Relaxed crystal structures

PbO2 (Pbcn), relaxed in r2SCAN:
{"group": "Pbcn", "cell": {"a": 4.978, "b": 6.007, "c": 11.132}, "sites": [["Pb", "4a", 0, 0, 0], ["Pb", "4c", 0, 0.3322, 0.25], ["O", "8d", 0.2298, 0.058, 0.164], ["O", "8d", 0.775, 0.2681, 0.0859]]}

PbO2 (I4/m), relaxed in r2SCAN:
{"group": "I4/m", "cell": {"a": 11.205, "c": 3.379}, "sites": [["Pb", "8h", 0.349, 0.1648, 0], ["O", "8h", 0.1559, 0.2107, 0], ["O", "8h", 0.5413, 0.1596, 0]]}
